Relaxed structures from a DFT study of these cases:
- Ir (Fm-3m)
- pseudomorphic Ir on Al(110)

They can include metastable forms and reference structures, such as a clean host or a free molecule. Learned potentials proposed many of the starting structures, and made any amorphous part.

Whole layers (Al11Ir), relaxed in r2SCAN+rVV10 with the first 3 atoms held:
12
Lattice="2.821 0 0 0 3.9895 0 0 0 36.1" pbc="T T F"
Al 0 0 2
Al 1.411 1.995 3.411
Al 0 0 4.821
Al 1.411 1.995 6.21
Al 0 0 7.639
Al 1.411 1.995 9.064
Al 0 0 10.481
Al 1.411 1.995 11.86
Al 0 0 13.284
Al 1.411 1.995 14.706
Ir 1.411 1.995 17.058
Al 0 0 17.207

Whole layers (Al11Ir), relaxed in r2SCAN+rVV10 with the first 3 atoms held:
12
Lattice="2.821 0 0 0 3.9895 0 0 0 36.1" pbc="T T F"
Al 0 0 2
Al 1.411 1.995 3.411
Al 0 0 4.821
Al 1.409 1.995 6.211
Al 2.819 0 7.641
Al 1.407 1.995 9.072
Al 2.817 0.001 10.496
Al 1.405 1.996 11.881
Al 2.813 0.001 13.28
Al 1.402 1.995 14.696
Ir 2.812 1.997 16.711
Al 1.401 0.002 17.2

Whole layers (Al11Ir), relaxed in PBEsol with the first 3 atoms held:
12
Lattice="2.8386 0 0 0 4.0143 0 0 0 36.3245" pbc="T T F"
Al 0 0 2.012
Al 1.419 2.007 3.432
Al 0 0 4.851
Al 1.42 2.007 6.249
Al 0.002 4.014 7.686
Al 1.422 2.006 9.121
Al 0.004 4.013 10.554
Al 1.424 2.005 11.942
Al 0.005 4.012 13.359
Al 1.425 2.005 14.753
Ir 0.006 2.004 16.762
Al 1.426 4.011 17.202

Whole layers (Al11Ir), relaxed in rev-vdW-DF2 with the first 3 atoms held:
12
Lattice="2.8594 0 0 0 4.0438 0 0 0 36.5913" pbc="T T F"
Al 0 0 2.027
Al 1.43 2.022 3.457
Al 0 0 4.887
Al 1.43 2.022 6.292
Al 0 0 7.739
Al 1.43 2.022 9.186
Al 0.001 0 10.629
Al 1.431 2.022 12.022
Al 0.001 0 13.45
Al 1.431 2.022 14.846
Ir 0.001 2.024 16.866
Al 1.431 0.002 17.321

Whole layers (Al11Ir), relaxed in RPBE with the first 3 atoms held:
12
Lattice="2.8748 0 0 0 4.0656 0 0 0 36.7888" pbc="T T F"
Al 0 0 2.038
Al 1.437 2.033 3.476
Al 0 0 4.913
Al 1.438 2.033 6.328
Al 0 0 7.782
Al 1.438 2.033 9.237
Al 0.001 0 10.685
Al 1.438 2.033 12.092
Al 0.001 0 13.524
Al 1.438 2.034 14.943
Ir 0.001 2.037 16.983
Al 1.438 0.004 17.417

Whole layers (Al11Ir2, net moment 0.8 μB), relaxed in r2SCAN+rVV10 with the first 3 atoms held:
13
Lattice="2.821 0 0 0 3.9895 0 0 0 36.1" pbc="T T F"
Al 0 0 2
Al 1.411 1.995 3.411
Al 0 0 4.821
Al 1.411 1.995 6.206
Al 0 0 7.634
Al 1.411 1.995 9.057
Al 0 0 10.479
Al 1.411 1.995 11.857
Al 0 0 13.27
Al 1.411 1.995 14.684
Ir 1.411 1.995 17.092
Al 0 0 17.796
Ir 0 1.995 19.312

Whole layers (Al11Ir2, net moment 0.8 μB), relaxed in r2SCAN+rVV10 with the first 3 atoms held:
13
Lattice="2.821 0 0 0 3.9895 0 0 0 36.1" pbc="T T F"
Al 0 0 2
Al 1.411 1.995 3.411
Al 0 0 4.821
Al 1.41 1.994 6.207
Al 0 3.989 7.636
Al 1.41 1.994 9.06
Al 2.821 3.989 10.488
Al 1.41 1.994 11.869
Al 2.821 3.989 13.262
Al 1.41 1.994 14.654
Ir 2.82 1.993 16.71
Al 1.41 3.988 17.538
Ir 1.41 1.993 19.002

Whole layers (Al11Ir2), relaxed in PBEsol with the first 3 atoms held:
13
Lattice="2.8386 0 0 0 4.0143 0 0 0 36.3245" pbc="T T F"
Al 0 0 2.012
Al 1.419 2.007 3.432
Al 0 0 4.851
Al 1.419 2.007 6.246
Al 0 0 7.68
Al 1.419 2.007 9.114
Al 0 0 10.548
Al 1.42 2.007 11.936
Al 0 0 13.342
Al 1.42 2.008 14.717
Ir 0.001 2.008 16.757
Al 1.42 0 17.586
Ir 1.42 2.007 19.032

Whole layers (Al11Ir2), relaxed in rev-vdW-DF2 with the first 3 atoms held:
13
Lattice="2.8594 0 0 0 4.0438 0 0 0 36.5913" pbc="T T F"
Al 0 0 2.027
Al 1.43 2.022 3.457
Al 0 0 4.887
Al 1.43 2.022 6.287
Al 0 0 7.732
Al 1.43 2.022 9.178
Al 0 0 10.622
Al 1.429 2.022 12.014
Al 0 0 13.432
Al 1.429 2.022 14.806
Ir 2.859 2.024 16.849
Al 1.429 0.002 17.697
Ir 1.429 2.024 19.151

Whole layers (Al11Ir2), relaxed in RPBE with the first 3 atoms held:
13
Lattice="2.8748 0 0 0 4.0656 0 0 0 36.7888" pbc="T T F"
Al 0 0 2.038
Al 1.437 2.033 3.476
Al 0 0 4.913
Al 1.437 2.033 6.324
Al 0 0 7.776
Al 1.438 2.033 9.23
Al 0 0 10.68
Al 1.438 2.033 12.087
Al 0 0 13.506
Al 1.438 2.033 14.907
Ir 0 2.038 16.973
Al 1.438 0.005 17.827
Ir 1.438 2.038 19.295

Whole layers (Al11Ir2, net moment 0.5 μB), relaxed in r2SCAN+rVV10 with the first 3 atoms held:
13
Lattice="2.821 0 0 0 3.9895 0 0 0 36.1" pbc="T T F"
Al 0 0 2
Al 1.411 1.995 3.411
Al 0 0 4.821
Al 1.411 1.995 6.222
Al 0 0 7.651
Al 1.411 1.995 9.073
Al 0 0 10.48
Al 1.411 1.995 11.893
Al 0 0 13.303
Al 1.411 1.995 14.751
Al 0 0 16.012
Ir 1.411 1.995 17.372
Ir 0 0 18.338

Whole layers (Al11Ir2, net moment 1.1 μB), relaxed in r2SCAN+rVV10 with the first 3 atoms held:
13
Lattice="2.821 0 0 0 3.9895 0 0 0 36.1" pbc="T T F"
Al 0 0 2
Al 1.411 1.995 3.411
Al 0 0 4.821
Al 1.411 1.995 6.212
Al 0 0 7.636
Al 1.411 1.995 9.06
Al 0 0 10.476
Al 1.411 1.995 11.863
Al 0 0 13.293
Al 1.411 1.995 14.649
Al 0 0 16.332
Ir 1.411 1.995 17.083
Ir 1.411 0 18.596

Whole layers (Al11Ir2), relaxed in r2SCAN+rVV10 with the first 3 atoms held:
13
Lattice="2.821 0 0 0 3.9895 0 0 0 36.1" pbc="T T F"
Al 0 0 2
Al 1.411 1.995 3.411
Al 0 0 4.821
Al 1.411 1.995 6.228
Al 0 0 7.659
Al 1.411 1.995 9.084
Al 0 0 10.485
Al 1.411 1.995 11.915
Al 0 0 13.32
Al 1.411 1.995 14.838
Al 0 0 16.013
Ir 0 1.995 17.471
Ir 1.411 0 18.19

Whole layers (Al11Ir2), relaxed in r2SCAN+rVV10 with the first 3 atoms held:
13
Lattice="2.821 0 0 0 3.9895 0 0 0 36.1" pbc="T T F"
Al 0 0 2
Al 1.411 1.995 3.411
Al 0 0 4.821
Al 1.411 1.995 6.218
Al 0 0 7.635
Al 1.411 1.995 9.066
Al 0 0 10.458
Al 1.411 1.995 11.911
Al 0 0 13.233
Al 1.411 1.995 14.84
Al 0 0 15.88
Ir 0 1.995 17.212
Ir 0 0 18.586

Whole layers (Al11Ir2), relaxed in PBEsol with the first 3 atoms held:
13
Lattice="2.8386 0 0 0 4.0143 0 0 0 36.3245" pbc="T T F"
Al 0 0 2.012
Al 1.419 2.007 3.432
Al 0 0 4.851
Al 1.419 2.007 6.263
Al 0 0 7.698
Al 1.419 2.007 9.129
Al 0 0 10.535
Al 1.419 2.007 11.963
Al 2.838 0 13.37
Al 1.417 2.007 14.855
Al 2.835 0 16.076
Ir 1.418 2.007 17.502
Ir 2.837 0 18.393

Whole layers (Al11Ir2), relaxed in rev-vdW-DF2 with the first 3 atoms held:
13
Lattice="2.8594 0 0 0 4.0438 0 0 0 36.5913" pbc="T T F"
Al 0 0 2.027
Al 1.43 2.022 3.457
Al 0 0 4.887
Al 1.43 2.022 6.308
Al 0 0 7.751
Al 1.43 2.022 9.193
Al 0 0 10.605
Al 1.43 2.022 12.044
Al 0 0 13.454
Al 1.43 2.022 14.953
Al 0 0 16.169
Ir 1.43 2.022 17.598
Ir 0 0 18.498

Whole layers (Al11Ir2), relaxed in RPBE with the first 3 atoms held:
13
Lattice="2.8748 0 0 0 4.0656 0 0 0 36.7888" pbc="T T F"
Al 0 0 2.038
Al 1.437 2.033 3.476
Al 0 0 4.913
Al 1.437 2.033 6.343
Al 0 0 7.795
Al 1.437 2.033 9.244
Al 0 0 10.668
Al 1.437 2.032 12.113
Al 0 4.065 13.537
Al 1.437 2.032 15.037
Al 0 4.065 16.279
Ir 1.437 2.032 17.716
Ir 0 4.065 18.627

Whole layers (Al11Ir3), relaxed in r2SCAN+rVV10 with the first 3 atoms held:
14
Lattice="2.821 0 0 0 3.9895 0 0 0 36.1" pbc="T T F"
Al 0 0 2
Al 1.411 1.995 3.411
Al 0 0 4.821
Al 1.409 1.994 6.208
Al 2.818 3.988 7.636
Al 1.406 1.992 9.059
Al 2.816 3.986 10.483
Al 1.404 1.991 11.868
Al 2.813 3.986 13.259
Al 1.401 1.99 14.661
Ir 2.811 1.982 16.675
Al 1.401 3.976 17.489
Ir 1.401 1.98 19.171
Ir 2.811 3.975 19.898

Whole layers (Al11Ir3), relaxed in r2SCAN+rVV10 with the first 3 atoms held:
14
Lattice="2.821 0 0 0 3.9895 0 0 0 36.1" pbc="T T F"
Al 0 0 2
Al 1.411 1.995 3.411
Al 0 0 4.821
Al 1.406 1.997 6.208
Al 2.812 0.004 7.638
Al 1.397 2 9.064
Al 2.803 0.007 10.488
Al 1.387 2.003 11.875
Al 2.793 0.013 13.272
Al 1.378 2.009 14.656
Ir 2.787 1.952 16.652
Al 1.376 3.945 17.47
Ir 2.783 1.932 19.285
Ir 1.371 3.928 19.979

Whole layers (Al11Ir3), relaxed in PBEsol with the first 3 atoms held:
14
Lattice="2.8386 0 0 0 4.0143 0 0 0 36.3245" pbc="T T F"
Al 0 0 2.012
Al 1.419 2.007 3.432
Al 0 0 4.851
Al 1.418 2.009 6.245
Al 2.835 0.004 7.682
Al 1.414 2.012 9.114
Al 2.831 0.006 10.547
Al 1.41 2.015 11.936
Al 2.827 0.014 13.35
Al 1.406 2.022 14.716
Ir 2.825 1.956 16.706
Al 1.405 3.961 17.506
Ir 2.822 1.942 19.324
Ir 1.402 3.949 20.002

Whole layers (Al11Ir3), relaxed in rev-vdW-DF2 with the first 3 atoms held:
14
Lattice="2.8594 0 0 0 4.0438 0 0 0 36.5913" pbc="T T F"
Al 0 0 2.027
Al 1.43 2.022 3.457
Al 0 0 4.887
Al 1.431 2.021 6.286
Al 0.003 4.042 7.734
Al 1.435 2.02 9.177
Al 0.007 4.041 10.621
Al 1.438 2.019 12.012
Al 0.009 4.039 13.438
Al 1.44 2.017 14.804
Ir 0.01 2.029 16.801
Al 1.44 0.007 17.604
Ir 0.011 2.032 19.44
Ir 1.44 0.01 20.114

Whole layers (Al11Ir3), relaxed in RPBE with the first 3 atoms held:
14
Lattice="2.8748 0 0 0 4.0656 0 0 0 36.7888" pbc="T T F"
Al 0 0 2.038
Al 1.437 2.033 3.476
Al 0 0 4.913
Al 1.438 2.034 6.323
Al 0.001 0.002 7.778
Al 1.44 2.035 9.23
Al 0.003 0.003 10.679
Al 1.442 2.036 12.087
Al 0.005 0.007 13.511
Al 1.443 2.041 14.909
Ir 0.006 2.004 16.926
Al 1.443 4.035 17.749
Ir 0.007 1.994 19.593
Ir 1.445 4.027 20.277

Whole layers (Al11Ir3), relaxed in r2SCAN+rVV10 with the first 3 atoms held:
14
Lattice="2.821 0 0 0 3.9895 0 0 0 36.1" pbc="T T F"
Al 0 0 2
Al 1.411 1.995 3.411
Al 0 0 4.821
Al 1.411 1.994 6.215
Al 0 3.989 7.64
Al 1.411 1.994 9.06
Al 0 3.989 10.479
Al 1.411 1.994 11.87
Al 0 3.988 13.312
Al 1.411 1.993 14.669
Al 0 3.988 16.151
Ir 1.411 1.993 17.126
Ir 0 3.988 18.614
Ir 0 1.994 19.995

Whole layers (Al11Ir3), relaxed in r2SCAN+rVV10 with the first 3 atoms held:
14
Lattice="2.821 0 0 0 3.9895 0 0 0 36.1" pbc="T T F"
Al 0 0 2
Al 1.411 1.995 3.411
Al 0 0 4.821
Al 1.411 1.994 6.212
Al 0 3.989 7.63
Al 1.411 1.993 9.053
Al 0 3.988 10.474
Al 1.411 1.992 11.856
Al 0 3.986 13.293
Al 1.411 1.991 14.638
Al 0 3.986 16.411
Ir 1.411 1.991 17.044
Ir 1.411 3.986 18.881
Ir 0 1.991 19.608

Whole layers (Al11Ir3), relaxed in r2SCAN+rVV10 with the first 3 atoms held:
14
Lattice="2.821 0 0 0 3.9895 0 0 0 36.1" pbc="T T F"
Al 0 0 2
Al 1.411 1.995 3.411
Al 0 0 4.821
Al 1.411 1.994 6.209
Al 0 3.988 7.636
Al 1.411 1.992 9.063
Al 0 3.986 10.477
Al 1.411 1.991 11.857
Al 0 3.985 13.282
Al 1.411 1.989 14.677
Al 0 3.982 16.76
Ir 1.411 1.987 17.053
Ir 1.411 3.981 19.043
Ir 1.411 1.987 20.296

Whole layers (Al11Ir3, net moment 1.3 μB), relaxed in r2SCAN+rVV10 with the first 3 atoms held:
14
Lattice="2.821 0 0 0 3.9895 0 0 0 36.1" pbc="T T F"
Al 0 0 2
Al 1.411 1.995 3.411
Al 0 0 4.821
Al 1.411 1.994 6.223
Al 0 3.989 7.641
Al 1.411 1.994 9.069
Al 0 3.988 10.466
Al 1.411 1.993 11.922
Al 0 3.988 13.263
Al 1.411 1.992 14.838
Al 0 3.987 15.937
Ir 0 1.992 17.123
Ir 1.411 3.985 18.617
Ir 0 1.99 19.672

Whole layers (Al11Ir3), relaxed in r2SCAN+rVV10 with the first 3 atoms held:
14
Lattice="2.821 0 0 0 3.9895 0 0 0 36.1" pbc="T T F"
Al 0 0 2
Al 1.411 1.995 3.411
Al 0 0 4.821
Al 1.411 1.995 6.223
Al 0 0 7.643
Al 1.411 1.995 9.069
Al 0 0 10.465
Al 1.411 1.995 11.912
Al 0 0 13.279
Al 1.411 1.995 14.829
Al 0 0.001 15.936
Ir 0 1.995 17.187
Ir 1.411 0 18.325
Ir 1.411 1.995 19.743

Whole layers (Al11Ir3), relaxed in r2SCAN+rVV10 with the first 3 atoms held:
14
Lattice="2.821 0 0 0 3.9895 0 0 0 36.1" pbc="T T F"
Al 0 0 2
Al 1.411 1.995 3.411
Al 0 0 4.821
Al 1.411 1.995 6.22
Al 0 0 7.635
Al 1.411 1.995 9.064
Al 0 0 10.46
Al 1.411 1.995 11.909
Al 0 0 13.246
Al 1.411 1.995 14.829
Al 0 0.001 15.903
Ir 0 1.995 17.04
Ir 0 0.001 18.849
Ir 1.411 1.996 19.55

Whole layers (Al11Ir3), relaxed in r2SCAN+rVV10 with the first 3 atoms held:
14
Lattice="2.821 0 0 0 3.9895 0 0 0 36.1" pbc="T T F"
Al 0 0 2
Al 1.411 1.995 3.411
Al 0 0 4.821
Al 1.411 1.995 6.218
Al 0 0.001 7.638
Al 1.411 1.996 9.069
Al 0 0.002 10.462
Al 1.411 1.997 11.91
Al 0 0.003 13.244
Al 1.411 1.999 14.84
Al 0 0.004 15.9
Ir 0 1.999 17.034
Ir 0 0.004 18.865
Ir 0 1.999 20.089

Whole layers (Al11Ir3), relaxed in r2SCAN+rVV10 with the first 3 atoms held:
14
Lattice="2.821 0 0 0 3.9895 0 0 0 36.1" pbc="T T F"
Al 0 0 2
Al 1.411 1.995 3.411
Al 0 0 4.821
Al 1.411 1.995 6.213
Al 0.001 0.003 7.636
Al 1.413 1.999 9.056
Al 0.003 0.002 10.48
Al 1.414 1.997 11.863
Al 0.004 0.001 13.306
Al 1.414 1.996 14.651
Al 0.005 3.984 16.358
Ir 1.415 2.011 17.089
Ir 0.005 3.384 18.981
Ir 1.416 1.374 19.754

Whole layers (Al11Ir3), relaxed in PBEsol with the first 3 atoms held:
14
Lattice="2.8386 0 0 0 4.0143 0 0 0 36.3245" pbc="T T F"
Al 0 0 2.012
Al 1.419 2.007 3.432
Al 0 0 4.851
Al 1.419 2.007 6.248
Al 2.838 0.002 7.675
Al 1.418 2.009 9.101
Al 2.837 0 10.532
Al 1.417 2.007 11.915
Al 2.836 4.012 13.37
Al 1.417 2.004 14.711
Al 2.836 3.994 16.473
Ir 1.416 2.001 17.155
Ir 2.835 3.317 19.052
Ir 1.416 1.291 19.771

Whole layers (Al11Ir3), relaxed in rev-vdW-DF2 with the first 3 atoms held:
14
Lattice="2.8594 0 0 0 4.0438 0 0 0 36.5913" pbc="T T F"
Al 0 0 2.027
Al 1.43 2.022 3.457
Al 0 0 4.887
Al 1.43 2.017 6.289
Al 0 4.038 7.725
Al 1.43 2.013 9.161
Al 0 4.028 10.605
Al 1.43 2.001 11.987
Al 0 4.014 13.459
Al 1.43 1.988 14.796
Al 0 3.983 16.605
Ir 1.43 1.969 17.248
Ir 0 3.292 19.175
Ir 1.43 1.251 19.898

Whole layers (Al11Ir3), relaxed in RPBE with the first 3 atoms held:
14
Lattice="2.8748 0 0 0 4.0656 0 0 0 36.7888" pbc="T T F"
Al 0 0 2.038
Al 1.437 2.033 3.476
Al 0 0 4.913
Al 1.437 2.03 6.326
Al 0 4.064 7.77
Al 1.437 2.029 9.214
Al 0 4.058 10.663
Al 1.437 2.022 12.062
Al 0 4.05 13.535
Al 1.437 2.015 14.89
Al 0 4.029 16.676
Ir 1.437 2.01 17.361
Ir 0 3.357 19.297
Ir 1.437 1.306 20.036

Whole layers (Al11Ir), relaxed in r2SCAN+rVV10 with the first 3 atoms held:
12
Lattice="2.821 0 0 0 3.9895 0 0 0 36.1" pbc="T T F"
Al 0 0 2
Al 1.411 1.995 3.411
Al 0 0 4.821
Al 1.411 1.995 6.208
Al 0 0 7.619
Al 1.411 1.995 9.043
Al 0 0 10.439
Al 1.411 1.995 11.863
Al 0 0 13.231
Al 1.411 1.995 14.595
Ir 0 0 15.776
Al 1.411 1.995 17.11

Whole layers (Al11Ir), relaxed in PBEsol with the first 3 atoms held:
12
Lattice="2.8386 0 0 0 4.0143 0 0 0 36.3245" pbc="T T F"
Al 0 0 2.012
Al 1.419 2.007 3.432
Al 0 0 4.851
Al 1.419 2.007 6.245
Al 0 0 7.659
Al 1.419 2.007 9.088
Al 0 0 10.487
Al 1.419 2.007 11.919
Al 0 0 13.288
Al 1.419 2.007 14.652
Ir 0 0 15.829
Al 1.419 2.007 17.166

Whole layers (Al11Ir), relaxed in rev-vdW-DF2 with the first 3 atoms held:
12
Lattice="2.8594 0 0 0 4.0438 0 0 0 36.5913" pbc="T T F"
Al 0 0 2.027
Al 1.43 2.022 3.457
Al 0 0 4.887
Al 1.43 2.022 6.286
Al 0 0 7.707
Al 1.43 2.022 9.15
Al 0 0 10.551
Al 1.43 2.022 11.996
Al 0 0 13.355
Al 1.43 2.022 14.743
Ir 0 0 15.892
Al 1.43 2.022 17.282

Whole layers (Al11Ir), relaxed in RPBE with the first 3 atoms held:
12
Lattice="2.8748 0 0 0 4.0656 0 0 0 36.7888" pbc="T T F"
Al 0 0 2.038
Al 1.437 2.033 3.476
Al 0 0 4.913
Al 1.437 2.033 6.322
Al 0 0 7.753
Al 1.437 2.033 9.201
Al 0 0 10.615
Al 1.437 2.033 12.066
Al 0 0 13.446
Al 1.437 2.033 14.832
Ir 0 0 16.014
Al 1.437 2.033 17.385
